Relaxed structures: Fm-3m Ag(111) on P21/m Pt6Si5(001)

19 cells of Ag(111) on 6 of Pt6Si5(001), with [5-3-2] along [1-30]; the film is strained by −1.9% and −3.1% in the plane and +2.2% along its normal. The learned potential PET-MAD placed the film on the substrate, for up to three pairs of terminations. DFT then relaxed up to 6 Å on each side of the interface, with the rest of the substrate held and the rest of the film rigid, and the same atoms of each slab alone.

The interface (Ag95Pt72Si60), relaxed in r2SCAN+rVV10:
227
Lattice="10.5543 6.1741 0 -10.5543 6.1741 0 0 0 40.32" pbc="T T F"
Pt -4.394 4.612 7.426
Pt -0.876 4.612 7.426
Pt 2.643 4.612 7.426
Pt 6.161 4.612 7.426
Pt -0.876 10.786 7.426
Pt 2.643 10.786 7.426
Si -0.875 0.788 7.548
Si -7.911 6.962 7.548
Si -4.393 6.962 7.548
Si -0.875 6.962 7.548
Si 2.643 6.962 7.548
Si 6.162 6.962 7.548
Pt -2.635 2.346 7.591
Pt 0.883 2.346 7.591
Pt -6.153 8.52 7.591
Pt -2.635 8.52 7.591
Pt 0.883 8.52 7.591
Pt 4.401 8.52 7.591
Si -6.154 4.36 8.964
Si -2.636 4.36 8.964
Si 0.882 4.36 8.964
Si 4.401 4.36 8.964
Si -2.636 10.534 8.964
Si 0.882 10.534 8.964
Si -2.639 1.571 9.799
Si 0.88 1.571 9.799
Si -6.157 7.745 9.799
Si -2.639 7.745 9.799
Si 0.879 7.745 9.799
Si 4.398 7.745 9.799
Pt -7.918 5.979 9.889
Pt -4.4 5.979 9.889
Pt -0.882 5.979 9.889
Pt 2.637 5.979 9.889
Pt 6.155 5.979 9.889
Pt 9.673 5.979 9.889
Pt -6.157 4.264 11.398
Pt -2.639 4.264 11.398
Pt 0.879 4.264 11.398
Pt 4.397 4.264 11.398
Pt -2.639 10.438 11.398
Pt 0.879 10.438 11.398
Pt -0.881 1.985 11.472
Pt 2.637 1.985 11.472
Pt -4.399 8.159 11.472
Pt -0.881 8.159 11.472
Pt 2.637 8.159 11.472
Pt 6.155 8.159 11.472
Si -7.916 5.726 12.32
Si -4.398 5.726 12.32
Si -0.879 5.726 12.32
Si 2.639 5.726 12.32
Si 6.157 5.726 12.32
Si 9.675 5.726 12.32
Si -2.639 2.625 13.179
Si 0.88 2.625 13.179
Si 4.398 2.625 13.179
Si -2.639 8.799 13.179
Si 0.879 8.799 13.179
Si 4.398 8.799 13.179
Pt -6.157 4.956 14.143
Pt -2.639 4.956 14.143
Pt 0.879 4.956 14.143
Pt 4.398 4.956 14.143
Pt 7.916 4.956 14.143
Pt 0.88 11.13 14.143
Pt -0.88 1.218 14.192
Pt -7.916 7.393 14.192
Pt -4.398 7.393 14.192
Pt -0.879 7.393 14.192
Pt 2.639 7.393 14.192
Pt 6.157 7.393 14.192
Si -4.398 3.55 15.157
Si -0.88 3.55 15.157
Si 2.639 3.55 15.157
Si -4.398 9.724 15.157
Si -0.879 9.724 15.157
Si 2.639 9.724 15.157
Si -9.675 6.623 16.015
Si -6.157 6.623 16.015
Si -2.639 6.623 16.015
Si 0.879 6.623 16.015
Si 4.398 6.623 16.015
Si 7.916 6.623 16.015
Pt -0.878 1.903 16.941
Pt 2.63 1.901 16.925
Pt -6.154 4.202 16.86
Pt -2.645 4.206 16.859
Pt 0.877 4.195 16.852
Pt 4.4 4.2 16.856
Pt -4.396 8.078 16.925
Pt -0.88 8.085 16.936
Pt 2.641 8.081 16.936
Pt 6.164 8.079 16.937
Pt -2.642 10.384 16.859
Pt 0.883 10.375 16.86
Si -0.879 4.544 18.494
Si -4.398 4.566 18.512
Si 2.637 4.571 18.492
Si 6.159 4.584 18.505
Pt -9.675 6.37 18.479
Pt -6.167 6.391 18.454
Pt -2.63 6.397 18.459
Pt 0.879 6.384 18.45
Pt 4.403 6.391 18.456
Pt 7.928 6.389 18.477
Si -0.878 10.728 18.504
Si 2.64 10.718 18.516
Si 2.617 1.825 19.314
Si -4.412 8.014 19.309
Si -0.882 7.982 19.343
Si 2.667 7.996 19.338
Si 6.177 8.018 19.341
Si -0.872 1.81 19.357
Pt 2.615 3.776 20.738
Pt 6.132 3.783 20.748
Si -2.628 5.339 20.709
Si 0.868 5.322 20.724
Si 4.375 5.307 20.715
Si -6.151 5.35 20.718
Pt -0.881 9.935 20.744
Pt -4.391 3.805 20.777
Pt -0.88 3.786 20.754
Si 7.918 5.305 20.761
Pt 2.689 9.94 20.775
Si 0.897 11.464 20.799
Pt 0.9 1.464 20.927
Pt 0.901 7.647 20.89
Pt 4.44 7.627 20.921
Pt 7.92 7.645 20.942
Pt -6.174 7.684 20.881
Pt -2.687 7.673 20.906
Ag 2.494 5.658 22.974
Ag 4.176 3.265 23.145
Ag -1.418 2.591 23.249
Ag 1.357 2.99 23.225
Ag -5.867 4.604 23.227
Ag -3.054 4.874 23.243
Ag -0.282 5.268 23.188
Ag 5.275 5.856 23.176
Ag -7.571 6.885 23.176
Ag -4.67 7.171 23.175
Ag 6.323 8.443 23.179
Ag 8.018 6.152 23.337
Ag -3.573 9.713 23.33
Ag 0.201 0.348 23.352
Ag -1.888 7.502 23.438
Ag 3.531 8.236 23.355
Ag -0.848 10.1 23.443
Ag 1.883 10.484 23.358
Ag 0.82 7.89 23.497
Ag -0.124 3.617 25.637
Ag 2.663 3.956 25.577
Ag 5.418 4.27 25.631
Ag -4.556 5.578 25.637
Ag 3.76 6.54 25.619
Ag -6.229 7.851 25.609
Ag -1.251 1.028 25.713
Ag 1.55 1.365 25.67
Ag -2.908 3.289 25.652
Ag -7.327 5.278 25.662
Ag -1.774 5.866 25.693
Ag 1.005 6.193 25.673
Ag 6.518 6.877 25.665
Ag -3.466 8.155 25.72
Ag 4.893 9.166 25.671
Ag -2.367 10.771 25.736
Ag 0.436 11.117 25.743
Ag -0.675 8.496 25.793
Ag 2.124 8.848 25.764
Ag -2.709 1.703 28.088
Ag 0.069 2.028 28.088
Ag 2.846 2.353 28.088
Ag -4.375 3.977 28.088
Ag -1.598 4.302 28.088
Ag 1.18 4.627 28.088
Ag 3.957 4.952 28.088
Ag 6.735 5.277 28.088
Ag 9.512 5.602 28.088
Ag -8.819 5.927 28.088
Ag -6.042 6.252 28.088
Ag -3.264 6.577 28.088
Ag -0.487 6.902 28.088
Ag 2.291 7.227 28.088
Ag 5.068 7.552 28.088
Ag -4.931 8.852 28.088
Ag -2.153 9.177 28.088
Ag 0.624 9.502 28.088
Ag 3.402 9.827 28.088
Ag 0.253 0.403 30.488
Ag -1.414 2.678 30.488
Ag 1.364 3.002 30.488
Ag 4.141 3.327 30.488
Ag -5.858 4.627 30.488
Ag -3.08 4.952 30.488
Ag -0.303 5.277 30.488
Ag 2.475 5.602 30.488
Ag 5.252 5.927 30.488
Ag 8.03 6.252 30.488
Ag -7.524 6.902 30.488
Ag -4.747 7.227 30.488
Ag -1.969 7.552 30.488
Ag 0.808 7.877 30.488
Ag 3.586 8.202 30.488
Ag 6.363 8.527 30.488
Ag -3.636 9.826 30.488
Ag -0.858 10.152 30.488
Ag 1.919 10.476 30.488
Ag -1.231 1.059 32.902
Ag 1.547 1.384 32.902
Ag -2.897 3.334 32.902
Ag -0.119 3.659 32.902
Ag 2.658 3.984 32.902
Ag 5.435 4.309 32.902
Ag -7.341 5.284 32.902
Ag -4.564 5.609 32.902
Ag -1.786 5.934 32.902
Ag 0.991 6.258 32.902
Ag 3.769 6.583 32.902
Ag 6.546 6.908 32.902
Ag -6.23 7.883 32.902
Ag -3.452 8.208 32.902
Ag -0.675 8.533 32.902
Ag 2.102 8.858 32.902
Ag 4.88 9.183 32.902
Ag -2.341 10.808 32.902
Ag 0.436 11.133 32.902

The strained slab of Fm-3m Ag(111) alone (Ag95), relaxed in r2SCAN+rVV10:
95
Lattice="10.5543 6.1741 0 -10.5543 6.1741 0 0 0 23.04" pbc="T T F"
Ag 0.259 0.358 6.707
Ag -1.408 2.633 6.706
Ag 1.369 2.956 6.706
Ag 4.147 3.282 6.706
Ag -5.852 4.582 6.706
Ag -3.074 4.908 6.707
Ag -0.297 5.232 6.707
Ag 2.479 5.557 6.708
Ag 5.258 5.882 6.707
Ag 8.035 6.208 6.707
Ag -7.519 6.856 6.706
Ag -4.741 7.183 6.706
Ag -1.966 7.508 6.709
Ag 0.813 7.832 6.713
Ag 3.592 8.157 6.705
Ag 6.369 8.483 6.707
Ag -3.63 9.783 6.707
Ag -0.853 10.107 6.706
Ag 1.925 10.431 6.706
Ag -1.228 1.02 9.127
Ag 1.549 1.345 9.127
Ag -2.894 3.296 9.127
Ag -0.117 3.62 9.127
Ag 2.661 3.945 9.127
Ag 5.439 4.271 9.127
Ag -7.338 5.245 9.126
Ag -4.561 5.571 9.126
Ag -1.783 5.896 9.126
Ag 0.994 6.22 9.125
Ag 3.771 6.546 9.124
Ag 6.549 6.871 9.126
Ag -6.227 7.845 9.126
Ag -3.45 8.17 9.127
Ag -0.672 8.495 9.128
Ag 2.104 8.821 9.129
Ag 4.882 9.145 9.126
Ag -2.338 10.77 9.126
Ag 0.439 11.094 9.126
Ag -2.718 1.693 11.521
Ag 0.06 2.018 11.521
Ag 2.837 2.343 11.521
Ag -4.384 3.967 11.521
Ag -1.607 4.292 11.521
Ag 1.171 4.617 11.521
Ag 3.948 4.942 11.521
Ag 6.726 5.267 11.521
Ag 9.503 5.592 11.521
Ag -8.828 5.917 11.521
Ag -6.051 6.242 11.521
Ag -3.273 6.567 11.521
Ag -0.496 6.892 11.521
Ag 2.282 7.217 11.521
Ag 5.059 7.542 11.521
Ag -4.94 8.842 11.521
Ag -2.162 9.167 11.521
Ag 0.615 9.492 11.521
Ag 3.393 9.817 11.521
Ag 0.244 0.393 13.92
Ag -1.423 2.667 13.92
Ag 1.354 2.992 13.92
Ag 4.132 3.317 13.92
Ag -5.867 4.617 13.92
Ag -3.09 4.942 13.92
Ag -0.312 5.267 13.92
Ag 2.465 5.592 13.92
Ag 5.243 5.917 13.92
Ag 8.02 6.242 13.92
Ag -7.533 6.892 13.92
Ag -4.756 7.217 13.92
Ag -1.979 7.542 13.92
Ag 0.799 7.867 13.92
Ag 3.576 8.192 13.92
Ag 6.354 8.517 13.92
Ag -3.645 9.816 13.92
Ag -0.867 10.141 13.92
Ag 1.91 10.466 13.92
Ag -1.24 1.049 16.335
Ag 1.538 1.374 16.335
Ag -2.906 3.324 16.335
Ag -0.129 3.649 16.335
Ag 2.649 3.974 16.335
Ag 5.426 4.299 16.335
Ag -7.35 5.274 16.335
Ag -4.573 5.598 16.335
Ag -1.795 5.923 16.335
Ag 0.982 6.248 16.335
Ag 3.76 6.573 16.335
Ag 6.537 6.898 16.335
Ag -6.239 7.873 16.335
Ag -3.462 8.198 16.335
Ag -0.684 8.523 16.335
Ag 2.093 8.848 16.335
Ag 4.871 9.173 16.335
Ag -2.351 10.798 16.335
Ag 0.427 11.123 16.335

The interface (Ag95Pt72Si60), relaxed in r2SCAN+rVV10:
227
Lattice="10.5543 6.1741 0 -10.5543 6.1741 0 0 0 40.32" pbc="T T F"
Si -2.634 3.258 7.27
Si 0.884 3.258 7.27
Si 4.402 3.258 7.27
Si -2.634 9.432 7.27
Si 0.884 9.432 7.27
Si 4.402 9.432 7.27
Si 0.883 0.713 7.839
Si -6.153 6.887 7.839
Si -2.635 6.887 7.839
Si 0.883 6.887 7.839
Si 4.402 6.887 7.839
Si 7.92 6.887 7.839
Pt -7.911 4.916 7.854
Pt -4.393 4.916 7.854
Pt -0.875 4.916 7.854
Pt 2.643 4.916 7.854
Pt 6.161 4.916 7.854
Pt -0.875 11.09 7.854
Pt -0.882 0.927 9.563
Pt -2.637 3.326 9.64
Pt 0.881 3.326 9.64
Pt 4.4 3.326 9.64
Pt -7.918 7.101 9.563
Pt -4.4 7.101 9.563
Pt -0.882 7.101 9.563
Pt 2.637 7.101 9.563
Pt 6.155 7.101 9.563
Pt -2.637 9.5 9.64
Pt 0.882 9.5 9.64
Pt 4.4 9.5 9.64
Si -7.913 4.798 10.403
Si -4.395 4.798 10.403
Si -0.877 4.798 10.403
Si 2.641 4.798 10.403
Si 6.16 4.798 10.403
Si -0.877 10.972 10.403
Si -2.637 1.645 11.301
Si 0.881 1.645 11.301
Si -6.155 7.819 11.301
Si -2.637 7.819 11.301
Si 0.881 7.819 11.301
Si 4.399 7.819 11.301
Pt -6.157 4.007 12.29
Pt -2.639 4.007 12.29
Pt 0.879 4.007 12.29
Pt 4.398 4.007 12.29
Pt -7.916 6.444 12.339
Pt -4.398 6.444 12.339
Pt -0.88 6.444 12.339
Pt 2.639 6.444 12.339
Pt 6.157 6.444 12.339
Pt 9.675 6.444 12.339
Pt -2.639 10.181 12.29
Pt 0.879 10.181 12.29
Si -4.398 2.601 13.304
Si -0.879 2.601 13.304
Si 2.639 2.601 13.304
Si -4.398 8.775 13.304
Si -0.879 8.775 13.304
Si 2.639 8.775 13.304
Si -9.675 5.674 14.162
Si -6.157 5.674 14.162
Si -2.639 5.674 14.162
Si 0.879 5.674 14.162
Si 4.398 5.674 14.162
Si 7.916 5.674 14.162
Pt -2.639 3.282 14.991
Pt 0.879 3.282 14.991
Pt 4.398 3.282 14.991
Pt -2.639 9.457 14.991
Pt 0.88 9.457 14.991
Pt 4.398 9.457 14.991
Pt -0.88 0.954 15.066
Pt -7.916 7.128 15.066
Pt -4.398 7.128 15.066
Pt -0.879 7.128 15.066
Pt 2.639 7.128 15.066
Pt 6.157 7.128 15.066
Si -4.401 3.567 16.616
Si -0.878 3.575 16.621
Si 2.642 3.587 16.635
Pt -6.159 5.436 16.648
Pt 4.393 5.446 16.647
Pt 7.92 5.442 16.649
Si 2.636 9.741 16.631
Si -4.398 9.766 16.637
Si -0.875 9.756 16.631
Pt 0.883 11.613 16.647
Pt -2.636 5.438 16.651
Pt 0.88 5.447 16.659
Si -7.922 7.01 17.443
Si -4.394 7.01 17.444
Si -0.88 0.815 17.45
Si -0.864 7.004 17.457
Si 2.645 6.981 17.47
Si 6.145 6.975 17.455
Pt -4.426 2.729 18.801
Pt -0.905 2.737 18.808
Pt 2.635 2.748 18.827
Pt -4.368 8.919 18.831
Pt -0.848 8.921 18.821
Pt 2.642 8.904 18.826
Si -6.176 4.292 19.002
Si -2.667 4.282 19.001
Si 0.863 4.278 19.061
Pt -6.161 6.635 19.132
Pt -2.633 6.622 19.144
Si -2.609 10.455 19.071
Si 0.902 10.468 19.093
Si 4.42 4.261 19.155
Pt -9.67 6.623 19.155
Pt 0.876 6.613 19.197
Pt 4.404 6.588 19.192
Pt 7.901 6.615 19.163
Pt -7.872 4.923 20.738
Pt -4.431 4.902 20.669
Pt -0.926 4.885 20.706
Pt 2.618 4.858 20.74
Pt 6.215 4.84 20.811
Pt -0.876 11.088 20.75
Si -7.962 7.244 21.035
Si -4.344 7.202 20.996
Si -0.941 1.046 21.075
Pt -2.699 2.586 21.086
Pt 0.807 2.584 21.106
Si 6.145 7.149 21.12
Pt -6.134 8.703 21.11
Pt -2.552 8.7 21.116
Pt 4.416 8.717 21.094
Pt 0.93 8.756 21.122
Si -0.788 7.166 21.176
Si 2.654 7.159 21.23
Ag -5.797 4.464 23.137
Ag -2.95 4.74 23.061
Ag 8.114 6.051 23.129
Ag -10.183 6.342 23.244
Ag -0.804 9.902 23.287
Ag 1.986 10.251 23.326
Ag -0.176 5.043 23.369
Ag 2.57 5.42 23.45
Ag 5.33 5.772 23.372
Ag -7.425 6.71 23.447
Ag -3.607 9.68 23.43
Ag -1.255 2.485 23.458
Ag -4.678 7.051 23.47
Ag -1.918 7.314 23.532
Ag 6.422 8.389 23.483
Ag 1.52 2.823 23.647
Ag 0.862 7.641 23.619
Ag 3.636 8.026 23.623
Ag 4.227 3.204 23.651
Ag -4.468 5.396 25.722
Ag 0.52 10.942 25.745
Ag -1.137 0.859 25.785
Ag -2.798 3.154 25.808
Ag -7.243 5.072 25.761
Ag -1.713 5.725 25.807
Ag 6.656 6.732 25.8
Ag -2.241 10.645 25.757
Ag 1.631 1.161 25.875
Ag -0.044 3.469 25.882
Ag 2.749 3.814 25.938
Ag 5.551 4.155 25.889
Ag 1.066 6.053 25.876
Ag 3.868 6.394 25.871
Ag -6.146 7.676 25.884
Ag -3.381 8.033 25.863
Ag -0.617 8.365 25.894
Ag 2.171 8.685 25.918
Ag 4.98 9.013 25.873
Ag -2.621 1.556 28.252
Ag 0.157 1.881 28.252
Ag 2.934 2.206 28.252
Ag -4.287 3.831 28.252
Ag -1.51 4.155 28.252
Ag 1.268 4.48 28.252
Ag 4.045 4.805 28.252
Ag 6.823 5.13 28.252
Ag -8.731 5.78 28.252
Ag -5.953 6.105 28.252
Ag -3.176 6.43 28.252
Ag -0.399 6.755 28.252
Ag 2.379 7.08 28.252
Ag 5.156 7.405 28.252
Ag -4.843 8.705 28.252
Ag -2.065 9.03 28.252
Ag 0.712 9.355 28.252
Ag 3.49 9.68 28.252
Ag -0.954 11.629 28.252
Ag 0.341 0.256 30.652
Ag -1.326 2.531 30.652
Ag 1.452 2.856 30.652
Ag 4.229 3.181 30.652
Ag -5.77 4.48 30.652
Ag -2.992 4.805 30.652
Ag -0.215 5.13 30.652
Ag 2.563 5.455 30.652
Ag 5.34 5.78 30.652
Ag 8.117 6.105 30.652
Ag -7.436 6.755 30.652
Ag -4.659 7.08 30.652
Ag -1.881 7.405 30.652
Ag 0.896 7.73 30.652
Ag 3.674 8.055 30.652
Ag 6.451 8.38 30.652
Ag -3.548 9.68 30.652
Ag -0.77 10.005 30.652
Ag 2.007 10.329 30.652
Ag -1.143 0.912 33.066
Ag 1.635 1.237 33.066
Ag -2.809 3.187 33.066
Ag -0.032 3.512 33.066
Ag 2.746 3.837 33.066
Ag 5.523 4.162 33.066
Ag -7.253 5.137 33.066
Ag -4.476 5.462 33.066
Ag -1.698 5.787 33.066
Ag 1.079 6.112 33.066
Ag 3.857 6.436 33.066
Ag 6.634 6.761 33.066
Ag -6.142 7.736 33.066
Ag -3.365 8.061 33.066
Ag -0.587 8.386 33.066
Ag 2.19 8.711 33.066
Ag 4.968 9.036 33.066
Ag -2.254 10.661 33.066
Ag 0.524 10.986 33.066

The interface (Ag95Pt72Si60), relaxed in r2SCAN+rVV10:
227
Lattice="10.5543 6.1741 0 -10.5543 6.1741 0 0 0 40.32" pbc="T T F"
Pt -4.389 2.641 7.431
Pt -0.871 2.641 7.431
Pt 2.647 2.641 7.431
Si -6.147 4.181 7.421
Si -2.629 4.181 7.421
Si 0.889 4.181 7.421
Si 4.407 4.181 7.421
Pt -4.389 8.815 7.431
Pt -0.871 8.815 7.431
Pt 2.647 8.815 7.431
Si -2.629 10.355 7.421
Si 0.889 10.355 7.421
Pt -9.669 6.499 7.857
Pt -6.151 6.499 7.857
Pt -2.633 6.499 7.857
Pt 0.885 6.499 7.857
Pt 4.404 6.499 7.857
Pt 7.922 6.499 7.857
Si -0.873 0.949 9.428
Pt -7.915 4.784 9.38
Pt -4.397 4.784 9.38
Pt -0.879 4.784 9.38
Pt 2.639 4.784 9.38
Pt 6.157 4.784 9.38
Si -7.91 7.123 9.428
Si -4.391 7.123 9.428
Si -0.873 7.123 9.428
Si 2.645 7.123 9.428
Si 6.163 7.123 9.428
Pt -0.879 10.958 9.38
Pt -2.634 2.506 9.728
Pt 0.884 2.506 9.728
Pt -6.152 8.681 9.728
Pt -2.634 8.681 9.728
Pt 0.884 8.681 9.728
Pt 4.402 8.681 9.728
Si -6.156 4.447 11.083
Si -2.638 4.447 11.083
Si 0.881 4.447 11.083
Si 4.399 4.447 11.083
Si -2.638 10.621 11.083
Si 0.881 10.621 11.083
Si -2.639 1.69 11.925
Si 0.879 1.69 11.925
Pt -7.917 5.998 11.888
Pt -4.399 5.998 11.888
Pt -0.881 5.998 11.888
Pt 2.637 5.998 11.888
Pt 6.156 5.998 11.888
Pt 9.674 5.998 11.888
Si -6.157 7.864 11.925
Si -2.639 7.864 11.925
Si 0.88 7.864 11.925
Si 4.398 7.864 11.925
Pt -6.157 4.272 13.482
Pt -2.639 4.272 13.482
Pt 0.88 4.272 13.482
Pt 4.398 4.272 13.482
Pt -2.639 10.446 13.482
Pt 0.88 10.446 13.482
Pt -0.879 1.943 13.556
Pt 2.639 1.943 13.556
Pt -4.398 8.117 13.556
Pt -0.879 8.117 13.556
Pt 2.639 8.117 13.556
Pt 6.157 8.117 13.556
Si -7.916 5.726 14.386
Si -4.398 5.726 14.386
Si -0.879 5.726 14.386
Si 2.639 5.726 14.386
Si 6.157 5.726 14.386
Si 9.675 5.726 14.386
Si -2.639 2.625 15.244
Si 0.88 2.625 15.244
Si 4.398 2.625 15.244
Si -2.639 8.799 15.244
Si 0.879 8.799 15.244
Si 4.398 8.799 15.244
Pt -0.874 1.195 16.192
Pt -6.146 4.955 16.229
Pt -2.661 4.974 16.18
Pt 0.905 4.959 16.195
Pt 4.359 4.956 16.244
Pt -7.917 7.378 16.242
Pt -4.397 7.399 16.241
Pt -0.879 7.393 16.235
Pt 2.643 7.401 16.25
Pt 6.155 7.38 16.223
Pt 7.906 4.954 16.255
Pt 0.87 11.128 16.256
Si -0.885 3.511 17.121
Si -4.412 3.635 17.218
Si -4.388 9.698 17.215
Si 2.589 9.68 17.21
Si 2.645 3.623 17.272
Si -0.893 9.834 17.251
Si -9.64 6.588 18.133
Si -6.134 6.576 18.12
Si 7.847 6.565 18.128
Si -2.564 6.564 18.163
Si 0.765 6.562 18.151
Si 4.369 6.598 18.191
Pt -0.909 1.788 18.828
Pt -2.449 4.245 18.842
Pt 6.118 8.136 18.837
Pt 2.705 1.936 18.882
Pt 0.658 4.254 18.869
Pt -4.316 7.961 18.936
Pt -0.903 8.145 18.889
Pt -6.492 4.255 18.972
Pt 4.687 4.297 18.994
Pt 2.504 7.948 18.955
Pt -2.898 10.475 19.106
Pt 1.025 10.469 19.083
Si -4.51 4.031 20.311
Si 2.68 4.105 20.337
Si -0.938 10.155 20.471
Pt 0.859 0.542 20.661
Si -0.94 4.528 20.75
Pt -5.925 6.32 20.697
Pt 7.859 6.685 20.656
Si -7.983 4.905 20.817
Pt 3.953 6.263 20.834
Si 6.13 4.882 20.929
Pt -3.023 5.91 20.934
Pt 1.059 5.943 20.981
Si -1.019 7.291 21.12
Si -0.938 2.141 21.151
Si 5.797 7.802 21.211
Si 2.887 1.736 21.275
Si -4.277 7.962 21.319
Si 2.357 8.003 21.326
Ag -1.338 9.264 22.901
Ag 3.456 3.734 23.015
Ag -4.756 4.717 23.03
Ag 0.244 11.516 23.044
Ag 8.019 5.645 23.238
Ag 4.183 8.587 23.23
Ag -4.233 9.629 23.15
Ag 0.726 4.086 23.262
Ag -2.003 4.412 23.287
Ag -7.51 5.042 23.286
Ag 5.226 5.958 23.374
Ag 2.476 6.313 23.437
Ag -5.916 7.335 23.361
Ag 6.948 8.281 23.364
Ag 1.416 8.996 23.408
Ag 1.786 1.442 23.453
Ag -0.912 1.726 23.532
Ag -0.268 6.71 23.463
Ag -3.047 7.052 23.453
Ag -1.239 10.88 25.545
Ag -6.243 4.068 25.638
Ag -5.704 8.953 25.645
Ag 2.078 3.1 25.678
Ag -0.705 3.43 25.72
Ag -3.487 3.754 25.669
Ag 6.539 5.021 25.684
Ag 3.758 5.326 25.725
Ag -4.596 6.333 25.705
Ag -7.361 6.659 25.745
Ag 5.39 7.639 25.727
Ag -0.16 8.322 25.725
Ag -2.92 8.651 25.677
Ag 1.515 10.589 25.704
Ag 0.4 0.794 25.797
Ag 0.975 5.676 25.758
Ag -1.806 6.016 25.761
Ag 8.155 7.299 25.788
Ag 2.636 7.969 25.758
Ag 3.377 2.087 28.118
Ag 0.599 2.412 28.118
Ag -2.178 2.737 28.118
Ag -4.956 3.062 28.118
Ag 5.043 4.361 28.118
Ag 2.266 4.686 28.118
Ag -0.512 5.011 28.118
Ag -3.289 5.336 28.118
Ag -6.067 5.661 28.118
Ag -8.844 5.986 28.118
Ag 9.487 6.311 28.118
Ag 6.71 6.636 28.118
Ag 3.932 6.961 28.118
Ag 1.155 7.286 28.118
Ag -1.623 7.611 28.118
Ag -4.4 7.936 28.118
Ag 2.821 9.561 28.118
Ag 0.044 9.886 28.118
Ag -2.734 10.21 28.118
Ag 1.894 1.437 30.517
Ag -0.883 1.762 30.517
Ag 3.561 3.712 30.517
Ag 0.783 4.037 30.517
Ag -1.995 4.361 30.517
Ag -4.772 4.686 30.517
Ag -7.549 5.011 30.517
Ag 8.004 5.661 30.517
Ag 5.227 5.986 30.517
Ag 2.45 6.311 30.517
Ag -0.328 6.636 30.517
Ag -3.105 6.961 30.517
Ag -5.883 7.286 30.517
Ag 6.893 8.261 30.517
Ag 4.116 8.586 30.517
Ag 1.339 8.911 30.517
Ag -1.439 9.236 30.517
Ag -4.216 9.561 30.517
Ag 0.227 11.51 30.517
Ag 0.411 0.78 32.932
Ag 2.077 3.055 32.932
Ag -0.7 3.38 32.932
Ag -3.478 3.705 32.932
Ag -6.255 4.03 32.932
Ag 6.521 5.005 32.932
Ag 3.744 5.33 32.932
Ag 0.966 5.655 32.932
Ag -1.811 5.98 32.932
Ag -4.589 6.305 32.932
Ag -7.366 6.63 32.932
Ag 8.188 7.28 32.932
Ag 5.41 7.605 32.932
Ag 2.633 7.929 32.932
Ag -0.145 8.254 32.932
Ag -2.922 8.579 32.932
Ag -5.7 8.904 32.932
Ag 1.522 10.529 32.932
Ag -1.256 10.854 32.932
